Relaxed structures from a DFT study of the recoil ejection of Cl from the surface of initially bare Cu(110), then modified (added Cl: 8.4 per nm²)

They can include metastable forms, forms that only their symmetry keeps from distorting, and reference structures, such as a clean host or a free molecule. Many lattices were held, and may come from another functional. Learned potentials proposed many of the starting structures, and made any amorphous part.

A slab (6 Cl and 64 Cu atoms), relaxed in r2SCAN with the first 24 atoms held:
70
Lattice="10.07 0 0 0 7.1206 0 0 0 24.6" pbc="T T F"
Cu 1.259 1.78 2
Cu 3.776 1.78 2
Cu 6.294 1.78 2
Cu 8.811 1.78 2
Cu 1.259 5.34 2
Cu 3.776 5.34 2
Cu 6.294 5.34 2
Cu 8.811 5.34 2
Cu 0 0 3.259
Cu 2.518 0 3.259
Cu 5.035 0 3.259
Cu 7.552 0 3.259
Cu 0 3.56 3.259
Cu 2.518 3.56 3.259
Cu 5.035 3.56 3.259
Cu 7.552 3.56 3.259
Cu 1.259 1.78 4.517
Cu 3.776 1.78 4.517
Cu 6.294 1.78 4.517
Cu 8.811 1.78 4.517
Cu 1.259 5.34 4.517
Cu 3.776 5.34 4.517
Cu 6.294 5.34 4.517
Cu 8.811 5.34 4.517
Cu -0.001 0 5.796
Cu 2.518 0 5.795
Cu 5.033 0 5.793
Cu 7.555 0 5.793
Cu -0.001 3.56 5.796
Cu 2.518 3.56 5.796
Cu 5.033 3.56 5.793
Cu 7.555 3.56 5.793
Cu 6.293 1.78 7.037
Cu 6.294 5.34 7.037
Cu 1.258 1.78 7.055
Cu 3.78 1.78 7.053
Cu 8.806 1.78 7.057
Cu 1.258 5.34 7.055
Cu 3.78 5.34 7.055
Cu 8.806 5.34 7.055
Cu 5.052 -0.001 8.347
Cu 7.532 0.001 8.347
Cu 5.052 3.561 8.346
Cu 7.532 3.56 8.348
Cu 10.051 0.001 8.354
Cu 2.534 3.561 8.353
Cu 10.051 3.56 8.354
Cu 2.534 7.12 8.352
Cu 1.26 1.78 9.579
Cu 3.763 1.78 9.585
Cu 6.292 1.78 9.583
Cu 8.822 1.78 9.59
Cu 1.256 5.341 9.579
Cu 3.765 5.34 9.589
Cu 6.293 5.34 9.583
Cu 8.822 5.341 9.586
Cu 2.509 0.002 10.872
Cu 5.033 0.004 10.871
Cu 0.007 3.562 10.874
Cu 2.509 3.559 10.872
Cu 5.034 3.556 10.87
Cu 7.552 3.564 10.87
Cu 0.007 7.119 10.875
Cu 7.552 7.117 10.87
Cl 8.131 1.78 12.246
Cl 4.467 5.339 12.248
Cl 4.557 1.779 12.281
Cl 8.044 5.341 12.278
Cl 1.26 3.56 12.694
Cl 1.261 7.119 12.695
